Relaxed point defects in Ba4KMg4Na7P8O32 (P1)

Each is one defect in a periodic cell, named by the atoms that it adds and removes. Nearby atoms may have rearranged, and its site needn't be the most stable one. Unless it was free, the lattice is the bulk crystal's, which may come from another functional.

One interstitial Na atom (Ba4KMg4Na8O32P8), relaxed in r2SCAN with the lattice free:
57
Lattice="-5.2938 -0.0265 -7.4431 -5.4212 0.0087 7.5384 5.5633 9.187 -22.4936" pbc="T T T"
O 0.514 7.763 -24.574
Na 1.962 8.398 -22.758
O -2.618 7.676 -22.109
P -2.67 7.563 -20.588
O 1.653 8.452 -20.362
O -2.807 6.081 -20.162
P 2.927 7.567 -20.232
O -3.908 8.322 -20.01
O -1.393 8.166 -19.934
O 3.885 8.089 -19.16
Mg 0.26 9.144 -18.897
Na -2.453 7.644 -17.85
O -1.148 5.704 -17.611
O 0.618 7.527 -17.642
O -3.939 5.499 -17.479
P 0.249 6.123 -17.108
Na 3.01 7.646 -17.081
P -4.964 6.294 -16.594
O 0.277 6.125 -15.573
O -4.555 6.206 -15.118
Ba 0.188 9.063 -15.111
Ba -2.105 4.919 -14.963
O -1.742 7.552 -14.031
O -3.882 3.434 -12.774
Na -5.242 6.193 -12.838
O -6.306 4.005 -12.4
O -2.917 6.129 -12.383
O -0.939 4.051 -12.295
Na 0.106 6.232 -12.132
Mg -2.777 4.446 -11.381
Mg -7.838 4.615 -11.212
Na -5.277 2.938 -10.212
O -2.468 3.05 -9.962
O -4.146 5.076 -10.041
Ba 0.182 3.155 -9.698
O -1.062 5.697 -9.398
O -3.068 1.52 -8.082
Ba -2.925 4.461 -7.491
O -0.322 3.071 -7.165
O -5.368 3.198 -6.909
P -0.049 3.049 -5.659
P -5.343 3.056 -5.393
Na -8.112 1.406 -5.339
O -0.304 1.629 -5.104
Na -2.72 1.357 -4.869
O -5.694 1.616 -4.932
O -3.933 3.423 -4.834
Mg -5.385 0.001 -3.551
O -9.119 0.94 -2.923
O -3.679 0.966 -2.724
O -1.172 0.87 -2.488
O -2.387 3.067 -2.253
O -6.697 0.88 -2.194
P -8.07 1.57 -2.015
P -2.456 1.532 -1.942
O -2.611 1.302 -0.436
K -6.169 0.242 0.255
